Relaxed point defects in Al2HfO5 (Cmcm)

Each is one defect in a periodic cell, named by the atoms that it adds and removes. Nearby atoms may have rearranged, and its site needn't be the most stable one. Unless it was free, the lattice is the bulk crystal's, which may come from another functional.

One interstitial As atom (Al20AsHf10O50, charge -3), loosely relaxed in r2SCAN:
81
Lattice="0 -9.5151 0 0 0 10.2164 -9.086 -4.7576 0" pbc="T T T"
Al -7.689 -8.491 0.419
Al -0.05 -8.229 0.446
Al -5.54 -3.452 0.445
Al -1.874 -3.454 0.469
O -7.349 -12.454 0.586
Al -3.457 -8.529 0.623
O -4.493 -7.115 0.573
O -3.655 -2.961 0.586
O -1.823 -7.641 0.726
O -0.193 -2.926 0.913
O -8.226 -10.123 1.022
O -2.844 -10.135 1.092
O -5.632 -5.123 1.053
O -9.066 -5.091 1.238
O -2.024 -5.103 1.176
As -5.624 -9.272 1.571
Hf -5.436 -6.682 2.373
O -5.504 -12.272 2.548
Hf -7.252 -11.153 2.484
Hf -3.764 -11.195 2.513
Hf -1.793 -6.479 2.63
Hf -0.113 -1.731 2.684
O -0.004 -7.369 2.757
O -1.949 -2.589 2.847
O -3.558 -7.252 2.948
O -7.366 -7.144 2.898
O -5.413 -5.204 3.816
O -3.58 -9.845 3.943
O -7.444 -9.826 3.96
O -1.793 -5.099 4.023
O -0.099 -0.329 4.034
O -7.201 -12.385 4.449
Al -5.492 -3.532 4.403
O -5.469 -7.731 4.492
O -3.78 -2.876 4.488
Al -9.044 -12.892 4.581
Al -7.283 -8.111 4.592
Al -3.645 -8.13 4.613
O -1.777 -7.659 4.593
Al -1.916 -3.386 4.606
O -0.065 -2.893 4.603
Al -5.459 -6.03 5.411
Al -7.256 -10.723 5.516
Al -3.697 -10.741 5.512
Al -1.806 -6.091 5.657
Al -0.007 -1.323 5.663
O -8.978 -11.294 5.783
O -7.186 -6.53 5.799
O -3.733 -6.532 5.792
O -1.95 -1.786 5.785
O -5.479 -11.155 5.89
O -5.487 -4.33 6.132
O -8.938 -13.913 6.247
O -3.684 -9.103 6.248
O -7.244 -9.08 6.261
O -1.926 -4.392 6.287
O -1.775 -7.092 7.275
O 0 -2.161 7.386
Hf -0.001 -7.814 7.623
Hf -5.454 -2.952 7.58
Hf -1.784 -2.991 7.643
Hf -7.282 -7.73 7.705
Hf -3.623 -7.705 7.662
O -7.287 -11.746 7.851
O -3.62 -2.21 7.88
O -5.47 -6.968 8.027
O -7.456 -9.271 8.989
O -3.326 -6.108 8.968
O -5.473 -4.341 8.99
O -0.045 -9.22 9.083
O -3.521 -9.134 9.097
O -1.472 -4.321 9.106
O -0.164 -6.718 9.434
O -1.717 -1.88 9.485
O -5.482 -11.348 9.566
Al -7.392 -10.942 9.63
Al -3.579 -10.901 9.643
Al -5.041 -5.941 9.613
O -7.527 -6.851 9.666
Al -1.77 -5.967 9.8
Al -0.043 -1.297 9.919

One interstitial As atom (Al20AsHf10O50, charge -1), loosely relaxed in r2SCAN:
81
Lattice="0 -9.5151 0 0 0 10.2164 -9.086 -4.7576 0" pbc="T T T"
Al -3.301 -8.273 0.236
Al -0.01 -8.293 0.338
Al -7.65 -8.525 0.423
Al -5.458 -3.503 0.486
O -7.325 -12.552 0.587
O -4.916 -7.671 0.602
Al -1.9 -3.395 0.602
O -3.688 -2.935 0.573
O -0.089 -2.938 0.736
O -1.709 -7.662 0.768
O -8.104 -10.212 1.006
O -3.322 -9.894 1.003
O -5.437 -5.209 1.077
O -9.07 -5.145 1.097
O -1.94 -5.105 1.236
As -5.789 -8.994 1.829
O -5.466 -12.251 2.48
Hf -7.295 -11.35 2.455
Hf -3.756 -11.16 2.466
O -1.943 -2.549 2.456
Hf -5.44 -6.54 2.55
Hf -0.105 -1.695 2.571
Hf -1.783 -6.481 2.669
O -9.085 -12.153 2.81
O -3.578 -7.215 2.926
O -7.373 -6.978 3.024
O -7.259 -9.81 3.803
O -3.558 -9.843 3.929
O -5.422 -5.113 3.953
O -1.78 -5.083 4.043
O -0.188 -0.319 3.954
O -7.192 -12.411 4.422
O -3.647 -2.875 4.477
O -0.125 -2.9 4.531
Al -9.073 -12.9 4.574
Al -7.307 -8.078 4.58
Al -3.643 -8.116 4.588
O -5.48 -7.662 4.614
O -1.795 -7.641 4.606
Al -5.43 -3.447 4.588
Al -1.879 -3.432 4.726
Al -7.218 -10.741 5.433
Al -3.64 -10.744 5.528
Al -5.486 -6.02 5.536
Al -0.047 -1.269 5.543
O -8.956 -11.283 5.722
Al -1.795 -6.057 5.668
O -5.447 -11.267 5.781
O -7.323 -6.532 5.827
O -3.692 -6.475 5.786
O -1.86 -1.763 5.868
O -8.992 -13.894 6.199
O -7.287 -9.106 6.187
O -3.684 -9.094 6.213
O -5.489 -4.345 6.245
O -1.857 -4.355 6.341
O -1.77 -6.939 7.334
Hf -9.079 -12.519 7.566
Hf -3.601 -7.669 7.563
Hf -7.254 -7.778 7.664
Hf -5.457 -2.994 7.677
Hf -1.806 -2.958 7.741
O -7.271 -11.724 7.825
O -9.051 -6.939 7.819
O -5.455 -6.926 7.845
O -3.65 -2.17 7.833
O -3.469 -9.168 8.905
O -7.371 -9.264 9.012
O -0.002 -9.214 8.977
O -5.449 -4.42 9.041
O -1.714 -4.342 9.15
O -0.139 -6.707 9.411
O -3.395 -6.564 9.401
O -5.506 -11.309 9.623
Al -7.389 -10.975 9.61
Al -3.619 -10.862 9.626
O -1.793 -1.826 9.592
O -7.232 -6.759 9.69
Al -9.054 -6.129 9.703
Al -5.395 -6.149 9.682
Al -1.75 -5.967 9.857

One interstitial As atom (Al20AsHf10O50, charge +1), loosely relaxed in r2SCAN:
81
Lattice="0 -9.5151 0 0 0 10.2164 -9.086 -4.7576 0" pbc="T T T"
Al -3.603 -8.238 0.363
Al -0.065 -8.23 0.384
Al -1.819 -3.469 0.374
Al -7.313 -8.175 0.509
O -5.392 -7.743 0.549
Al -5.45 -3.544 0.503
O -7.334 -12.493 0.602
O -3.597 -2.97 0.631
O -0.074 -2.936 0.602
O -1.846 -7.691 0.675
O -5.389 -5.248 1.106
O -1.829 -5.115 1.124
O -0.075 -0.369 1.082
O -7.315 -9.914 1.173
O -3.621 -9.902 1.158
O -7.315 -7.311 2.334
O -5.464 -2.993 2.364
Hf -7.196 -11.482 2.468
Hf -3.735 -1.962 2.493
Hf -0.036 -1.735 2.501
Hf -5.465 -6.571 2.564
Hf -1.802 -6.485 2.567
O 0.001 -7.345 2.684
O -1.845 -2.567 2.719
As -5.468 -9.459 2.761
O -3.609 -7.292 2.785
O -7.108 -9.793 3.92
O -3.842 -9.811 3.898
O -9.044 -5.09 3.9
O -1.805 -5.092 3.947
O -5.522 -5.182 3.995
O -7.196 -12.399 4.422
O -9.046 -7.654 4.446
Al -9.074 -12.9 4.55
O -1.793 -7.66 4.523
O -3.725 -2.891 4.458
Al -3.605 -8.082 4.628
O -5.528 -7.654 4.621
Al -1.808 -3.388 4.556
Al -5.471 -3.517 4.674
Al -7.318 -8.142 4.781
Al -0.013 -1.226 5.524
Al -7.236 -10.78 5.583
Al -3.684 -10.799 5.635
Al -1.793 -6.021 5.608
O -9.011 -11.274 5.7
Al -5.489 -6.051 5.66
O -1.831 -1.76 5.683
O -5.484 -11.286 5.814
O -7.332 -6.528 5.84
O -3.649 -6.508 5.754
O -9.054 -13.835 6.198
O -3.602 -9.096 6.205
O -1.802 -4.312 6.208
O -7.334 -9.128 6.305
O -5.488 -4.358 6.301
O -1.8 -6.858 7.519
Hf -3.615 -7.705 7.613
Hf -0.001 -7.708 7.607
Hf -1.834 -2.948 7.616
O -3.653 -2.104 7.601
Hf -7.301 -7.709 7.72
O -5.458 -6.894 7.674
Hf -5.464 -2.957 7.702
O -7.275 -11.628 7.776
O -0.031 -2.116 7.758
O -3.6 -9.153 9
O -0.063 -9.126 8.988
O -1.845 -4.379 8.992
O -7.302 -9.124 9.097
O -5.44 -4.39 9.066
O -3.587 -6.586 9.503
O -1.869 -1.81 9.538
O -5.444 -11.345 9.621
O -7.279 -6.565 9.59
O -0.055 -6.572 9.561
Al -7.296 -10.829 9.685
Al -3.643 -10.819 9.708
Al -5.433 -6.105 9.685
Al -1.826 -6.031 9.731
Al -0.043 -1.308 9.657

One interstitial As atom (Al20AsHf10O50, charge +3), loosely relaxed in r2SCAN:
81
Lattice="0 -9.5151 0 0 0 10.2164 -9.086 -4.7576 0" pbc="T T T"
Al -7.388 -8.126 0.409
Al -3.538 -8.124 0.416
Al -9.084 -12.973 0.454
Al -1.846 -3.458 0.462
Al -5.46 -3.418 0.464
O -1.798 -7.71 0.598
O -0.043 -2.951 0.594
O -7.265 -12.416 0.675
O -5.461 -7.984 0.739
O -3.659 -2.904 0.687
O -5.465 -5.149 1.056
O -1.824 -5.146 1.12
O -0.017 -0.389 1.112
O -7.027 -9.877 1.207
O -3.893 -9.881 1.212
As -5.467 -9.259 2.016
O -7.228 -7.322 2.391
O -3.692 -7.319 2.392
Hf -9.067 -6.525 2.519
Hf -1.852 -6.523 2.527
O -5.464 -12.153 2.594
Hf -7.347 -11.459 2.644
O -0.071 -7.441 2.562
Hf -5.462 -6.367 2.575
O -1.768 -2.676 2.56
Hf -3.579 -1.944 2.661
O -7.341 -9.917 3.933
O -3.588 -9.92 3.947
O -9.083 -5.129 3.92
O -1.839 -5.129 3.93
O -5.462 -5.089 4.009
O -9.03 -7.692 4.436
O -1.891 -7.692 4.447
O -7.311 -12.477 4.478
O -5.462 -7.686 4.464
O -3.615 -2.962 4.492
Al -0.087 -8.219 4.625
Al -1.746 -3.463 4.633
Al -7.269 -8.229 4.679
Al -3.655 -8.232 4.687
Al -5.466 -3.42 4.679
Al -9.075 -6.03 5.532
Al -1.845 -6.033 5.546
Al -7.321 -10.811 5.603
Al -3.604 -10.822 5.633
O -5.474 -11.31 5.712
O -0.051 -6.583 5.742
Al -5.462 -6.036 5.659
O -1.772 -1.826 5.739
O -7.282 -6.567 5.789
O -3.645 -6.564 5.79
O -0.051 -9.131 6.248
O -7.277 -9.138 6.277
O -3.651 -9.138 6.285
O -1.776 -4.373 6.255
O -5.471 -4.343 6.291
Hf -5.461 -2.886 7.615
O -3.624 -2.076 7.621
O -7.297 -11.593 7.685
Hf -7.28 -7.725 7.665
Hf -3.647 -7.724 7.669
Hf -0.024 -7.731 7.651
O -5.463 -6.829 7.691
Hf -1.813 -2.973 7.654
O -9.083 -6.898 7.831
O -1.841 -6.892 7.808
O -9.045 -13.877 9.043
O -1.894 -4.359 9.049
O -5.455 -4.258 9.024
O -7.316 -9.125 9.098
O -3.607 -9.123 9.103
Al -5.462 -5.923 9.536
O -9.065 -11.301 9.605
O -5.455 -11.288 9.554
Al -7.271 -10.85 9.604
Al -3.657 -10.836 9.644
O -7.195 -6.576 9.607
O -3.727 -6.576 9.609
O -1.874 -1.788 9.604
Al -1.804 -6.051 9.676
Al -0.038 -1.297 9.669

One interstitial As atom (Al20AsHf10O50, charge +5), loosely relaxed in r2SCAN:
81
Lattice="0 -9.5151 0 0 0 10.2164 -9.086 -4.7576 0" pbc="T T T"
As -7.27 -4.758 0.013
Al -3.641 -8.245 0.523
Al -1.809 -3.488 0.524
O -7.266 -12.581 0.567
Al -7.269 -8.281 0.626
O -5.441 -7.651 0.607
O -0.011 -2.892 0.607
Al -0.156 -8 0.675
O -1.882 -7.761 0.65
Al -5.294 -3.238 0.675
O -3.569 -3.002 0.651
O -7.267 -10.012 1.098
O -3.661 -9.927 1.146
O -1.791 -5.169 1.147
O -8.692 -5.052 1.132
O -5.835 -5.057 1.117
O -5.449 -12.087 2.403
O -7.27 -7.457 2.419
O -0.002 -7.329 2.401
O -3.657 -7.37 2.534
O -1.794 -2.612 2.533
Hf -7.27 -11.251 2.616
Hf -3.597 -11.257 2.587
Hf -9.073 -6.589 2.599
Hf -5.466 -6.591 2.597
Hf -1.851 -6.501 2.585
O -5.452 -5.121 3.92
O -0.001 -0.364 3.925
O -7.269 -9.879 3.961
O -3.636 -9.882 3.966
O -1.814 -5.124 3.964
O -7.27 -12.457 4.448
O -9.052 -7.685 4.425
O -5.485 -7.685 4.422
O -1.787 -7.684 4.477
O -3.664 -2.926 4.477
Al -3.622 -8.214 4.632
Al -1.829 -3.455 4.631
Al -7.268 -8.217 4.65
Al -0.004 -8.236 4.683
Al -5.448 -3.477 4.679
Al -5.449 -6.04 5.547
Al -7.269 -10.815 5.568
Al -3.622 -10.819 5.59
Al -1.83 -6.061 5.587
Al -0.003 -1.283 5.552
O -3.664 -6.591 5.746
O -1.788 -1.834 5.746
O -9.052 -11.347 5.801
O -5.487 -11.347 5.799
O -7.267 -6.577 5.775
O -7.268 -9.155 6.258
O -3.636 -9.15 6.258
O 0.001 -9.153 6.312
O -5.452 -4.396 6.306
O -1.817 -4.393 6.256
Hf -9.073 -12.437 7.629
Hf -7.267 -7.786 7.603
Hf -3.599 -7.775 7.635
Hf -1.853 -3.018 7.635
Hf -5.464 -2.925 7.626
O -1.797 -6.904 7.692
O -3.655 -2.149 7.687
O -7.268 -11.577 7.806
O -5.451 -6.943 7.817
O 0.001 -2.185 7.811
O -8.711 -13.969 9.121
O -3.665 -9.104 9.075
O -7.27 -9.018 9.125
O -5.839 -4.456 9.11
O -1.786 -4.346 9.075
Al -5.298 -6.275 9.543
Al -0.152 -1.521 9.538
O -5.438 -11.378 9.614
Al -7.268 -10.751 9.598
O -0.011 -6.62 9.616
O -3.573 -6.509 9.566
O -1.878 -1.751 9.563
Al -3.638 -10.786 9.698
O -7.271 -6.443 9.652
Al -1.812 -6.029 9.698

One interstitial As atom (Al20AsHf10O50, charge -2, atomic moments summing to 0.7 μB), loosely relaxed in r2SCAN:
81
Lattice="0 -9.5151 0 0 0 10.2164 -9.086 -4.7576 0" pbc="T T T"
Al -3.362 -8.346 0.352
Al -0.015 -8.235 0.44
Al -7.628 -8.522 0.474
O -4.83 -7.42 0.518
Al -5.484 -3.481 0.458
O -7.309 -12.497 0.598
Al -1.87 -3.408 0.552
O -3.67 -2.931 0.585
O -1.779 -7.613 0.707
O -0.096 -2.911 0.809
O -8.183 -10.178 1.032
O -3.171 -9.97 1.018
O -5.501 -5.159 1.078
O -1.978 -5.091 1.204
O -0.007 -0.349 1.201
As -5.749 -9.225 1.839
Hf -5.435 -6.656 2.45
Hf -7.29 -11.279 2.514
Hf -3.774 -11.188 2.5
O -5.488 -12.281 2.573
Hf -1.776 -6.469 2.64
O -1.934 -2.58 2.623
O -0.02 -7.434 2.719
Hf -0.102 -1.718 2.653
O -3.551 -7.242 2.899
O -7.364 -7.114 2.935
O -3.53 -9.851 3.933
O -5.426 -5.182 3.872
O -7.425 -9.854 3.951
O -1.772 -5.09 4.025
O -0.122 -0.35 4.024
O -7.226 -12.43 4.452
O -5.464 -7.715 4.545
Al -5.462 -3.5 4.481
O -3.698 -2.889 4.472
Al -9.064 -12.924 4.596
Al -7.299 -8.123 4.601
Al -3.628 -8.13 4.586
O -1.776 -7.651 4.587
Al -1.897 -3.407 4.647
O -0.097 -2.906 4.579
Al -7.25 -10.756 5.529
Al -3.662 -10.743 5.52
Al -5.474 -6.036 5.466
Al -1.79 -6.067 5.657
Al -0.02 -1.32 5.661
O -8.985 -11.299 5.765
O -5.457 -11.237 5.802
O -7.248 -6.542 5.786
O -3.694 -6.499 5.761
O -1.909 -1.776 5.816
O -3.68 -9.095 6.223
O -5.48 -4.345 6.181
O -8.989 -13.907 6.252
O -7.245 -9.104 6.261
O -1.895 -4.363 6.307
O -1.766 -6.991 7.32
O -9.069 -6.901 7.521
Hf -9.079 -12.538 7.614
Hf -3.615 -7.651 7.585
Hf -5.457 -2.975 7.612
Hf -7.266 -7.746 7.688
Hf -1.794 -2.964 7.683
O -7.271 -11.704 7.789
O -5.471 -6.912 7.849
O -3.635 -2.18 7.847
O -7.392 -9.241 9.038
O -3.513 -9.134 8.962
O -5.483 -4.369 9.008
O -9.082 -13.96 9.064
O -1.587 -4.308 9.129
O -3.394 -6.325 9.197
O -0.133 -6.699 9.427
O -5.49 -11.311 9.589
Al -7.388 -10.947 9.639
Al -3.598 -10.868 9.62
Al -5.297 -6.057 9.638
O -1.736 -1.834 9.552
O -7.312 -6.747 9.678
Al -9.054 -6.07 9.849
Al -1.763 -5.948 9.811

One interstitial As atom (Al20AsHf10O50, atomic moments summing to 0.7 μB), loosely relaxed in r2SCAN:
81
Lattice="0 -9.5151 0 0 0 10.2164 -9.086 -4.7576 0" pbc="T T T"
Al -1.874 -3.517 0.343
Al -3.615 -8.247 0.417
Al -0.01 -8.32 0.51
Al -7.219 -8.136 0.511
Al -5.464 -3.438 0.54
O -0.065 -2.978 0.504
O -5.379 -7.706 0.589
O -1.793 -7.742 0.637
O -3.615 -2.934 0.593
O -7.34 -12.458 0.683
O -3.609 -9.913 1.098
O -2.078 -5.19 1.071
O -5.405 -5.143 1.142
O -0.057 -0.491 1.145
O -7.337 -9.853 1.26
O -7.206 -7.302 2.295
O -5.463 -12.137 2.398
Hf -3.659 -11.294 2.511
As -9.015 -9.471 2.482
Hf -1.742 -6.667 2.524
Hf -5.404 -6.517 2.539
O -0.011 -7.753 2.647
O -3.62 -7.416 2.615
Hf -9.08 -6.651 2.565
Hf -7.345 -11.472 2.674
O -1.859 -2.594 2.751
O -3.677 -9.905 3.914
O -1.8 -5.152 3.905
O -9.033 -5.28 4.003
O -5.459 -5.146 3.974
O -7.006 -9.99 4.087
O -7.233 -12.543 4.504
O -5.485 -7.702 4.454
O -1.821 -7.733 4.475
O -3.695 -2.96 4.454
Al -0.014 -8.324 4.594
Al -3.654 -8.212 4.559
O -9.013 -7.761 4.612
Al -1.863 -3.439 4.59
Al -5.432 -3.505 4.719
Al -7.204 -8.31 4.79
Al -3.663 -10.814 5.527
Al -5.449 -6.078 5.585
Al -1.804 -6.094 5.589
O -9.07 -11.357 5.708
Al -7.234 -10.886 5.705
O -3.65 -6.588 5.717
Al -9.055 -6.133 5.655
O -1.862 -1.834 5.733
O -5.419 -11.385 5.812
O -7.214 -6.608 5.838
O -3.668 -9.147 6.212
O -1.874 -4.392 6.208
O -0.016 -9.175 6.264
O -5.427 -4.423 6.319
O -7.244 -9.194 6.386
O -7.281 -11.69 7.578
Hf -3.633 -7.755 7.616
Hf -0.006 -7.764 7.648
O -1.811 -6.915 7.58
Hf -1.839 -2.982 7.609
O -0.003 -2.157 7.613
Hf -7.256 -7.739 7.733
O -5.437 -6.914 7.746
Hf -5.458 -2.998 7.707
O -3.656 -2.163 7.773
O -3.614 -9.161 9.008
O -1.805 -4.423 8.968
O -9.08 -13.914 9.066
O -7.241 -9.141 9.145
O -5.475 -4.378 9.1
O -3.593 -6.611 9.514
O -1.828 -1.829 9.5
O -5.519 -11.332 9.619
O -7.269 -6.566 9.589
O -0.015 -6.569 9.552
Al -3.641 -10.849 9.669
Al -5.41 -6.077 9.705
Al -1.832 -6.086 9.689
Al -0.033 -1.343 9.713
Al -7.317 -10.811 9.814

One interstitial As atom (Al20AsHf10O50, charge +2, atomic moments summing to 0.7 μB), loosely relaxed in r2SCAN:
81
Lattice="0 -9.5151 0 0 0 10.2164 -9.086 -4.7576 0" pbc="T T T"
Al -3.612 -8.247 0.352
Al -0.091 -8.247 0.368
Al -1.798 -3.485 0.361
Al -7.296 -8.177 0.513
Al -5.445 -3.485 0.49
O -7.352 -12.499 0.604
O -5.376 -7.723 0.587
O -3.576 -2.975 0.643
O -0.06 -2.946 0.6
O -1.865 -7.701 0.679
O -5.382 -5.177 1.109
O -1.834 -5.124 1.129
O -0.077 -0.381 1.076
O -7.344 -9.927 1.177
O -3.598 -9.915 1.156
O -5.46 -12.347 2.347
O -7.275 -7.309 2.325
Hf -7.275 -11.48 2.445
Hf -3.656 -1.949 2.474
Hf -0.007 -1.747 2.492
Hf -5.466 -6.469 2.555
Hf -1.833 -6.499 2.568
O -0.034 -7.377 2.679
O -1.811 -2.598 2.724
O -3.652 -7.287 2.816
As -5.491 -9.363 2.878
O -7.035 -9.804 3.924
O -3.951 -9.817 3.886
O -9.037 -5.106 3.893
O -1.805 -5.111 3.949
O -5.527 -5.141 4.008
O -7.207 -12.388 4.404
O -9.035 -7.674 4.442
O -3.712 -2.874 4.448
O -1.801 -7.682 4.517
Al -9.079 -12.916 4.552
Al -3.601 -8.064 4.642
O -5.548 -7.694 4.555
Al -1.798 -3.405 4.56
Al -5.47 -3.473 4.697
Al -7.332 -8.138 4.817
Al -0.007 -1.234 5.52
Al -7.24 -10.808 5.63
Al -1.794 -6.033 5.615
O -9.014 -11.28 5.691
Al -3.676 -10.832 5.69
O -3.674 -6.517 5.738
Al -5.494 -6.034 5.677
O -1.816 -1.768 5.682
O -5.485 -11.302 5.81
O -7.318 -6.536 5.838
O -9.044 -13.845 6.191
O -3.609 -9.106 6.185
O -1.803 -4.324 6.205
O -7.331 -9.139 6.311
O -5.491 -4.35 6.307
O -1.81 -6.875 7.477
Hf -3.622 -7.714 7.608
Hf -0.009 -7.719 7.601
Hf -1.821 -2.961 7.615
O -3.645 -2.107 7.574
Hf -7.286 -7.715 7.735
O -5.455 -6.885 7.655
Hf -5.464 -2.956 7.71
O -7.28 -11.621 7.761
O -0.015 -2.129 7.766
O -3.616 -9.162 8.995
O -0.076 -9.139 8.979
O -1.836 -4.394 8.988
O -7.274 -9.129 9.108
O -5.433 -4.382 9.067
O -3.59 -6.589 9.489
O -0.071 -6.588 9.55
O -1.864 -1.824 9.527
O -5.44 -11.348 9.628
O -7.26 -6.565 9.594
Al -0.038 -1.32 9.646
Al -7.312 -10.832 9.679
Al -3.628 -10.821 9.71
Al -5.424 -6.088 9.689
Al -1.833 -6.039 9.739

One interstitial As atom (Al20AsHf10O50, charge +4, atomic moments summing to 0.8 μB), loosely relaxed in r2SCAN:
81
Lattice="0 -9.5151 0 0 0 10.2164 -9.086 -4.7576 0" pbc="T T T"
Al -0.018 -8.207 0.431
Al -1.821 -3.452 0.423
Al -5.461 -3.367 0.446
Al -7.376 -8.088 0.486
Al -3.551 -8.089 0.485
O -1.797 -7.688 0.587
O -0.045 -2.931 0.588
O -7.288 -12.365 0.651
O -3.632 -2.849 0.65
O -5.463 -7.971 0.909
O -5.462 -5.096 1.018
O -1.812 -5.122 1.111
O -0.031 -0.364 1.117
O -7.01 -9.823 1.337
O -3.916 -9.822 1.339
As -5.463 -9.232 2.168
O -7.262 -7.227 2.356
O -3.664 -7.228 2.36
Hf -1.829 -6.489 2.528
Hf -5.463 -6.286 2.539
Hf -0.009 -1.732 2.534
O -5.462 -12.226 2.583
Hf -7.342 -11.498 2.644
O -0.071 -7.462 2.598
O -1.768 -2.704 2.611
Hf -3.582 -1.982 2.645
O -7.366 -9.963 3.932
O -3.561 -9.961 3.932
O -5.463 -8.058 3.989
O -9.075 -5.148 3.963
O -1.844 -5.148 3.957
O -5.461 -5.155 4.089
O -7.294 -12.497 4.488
O -9.035 -7.708 4.48
O -1.886 -7.707 4.477
O -3.634 -2.981 4.489
Al -0.075 -8.236 4.637
Al -1.764 -3.477 4.631
Al -7.311 -8.284 4.658
Al -3.612 -8.282 4.656
Al -5.463 -3.428 4.673
Al -7.32 -10.841 5.609
Al -3.606 -10.84 5.611
Al -9.057 -6.073 5.576
Al -1.865 -6.071 5.567
O -5.464 -11.297 5.711
O -7.131 -6.666 5.698
O -3.787 -6.664 5.698
O -0.047 -6.597 5.743
O -1.793 -1.838 5.738
Al -5.461 -5.917 5.819
O -9.078 -13.914 6.266
O -7.236 -9.163 6.275
O -3.689 -9.161 6.274
O -1.848 -4.399 6.261
O -5.465 -4.261 6.329
Hf -5.463 -12.312 7.632
Hf -0.039 -7.729 7.637
Hf -1.798 -2.971 7.631
O -7.318 -11.557 7.686
Hf -7.253 -7.767 7.68
Hf -3.67 -7.767 7.681
O -9.034 -6.907 7.683
O -1.889 -6.907 7.703
O -5.462 -6.767 7.692
O -3.606 -2.042 7.678
O -9.034 -13.876 9.033
O -1.89 -4.362 9.026
O -5.461 -4.201 9.007
O -7.297 -9.109 9.167
O -3.63 -9.11 9.165
Al -5.463 -5.862 9.496
O -5.46 -11.245 9.569
Al -7.294 -10.849 9.585
Al -3.629 -10.849 9.583
O -7.175 -6.575 9.61
O -3.753 -6.576 9.611
O -0.009 -6.535 9.566
O -1.828 -1.778 9.559
Al -1.827 -6.041 9.682
Al -0.013 -1.279 9.69
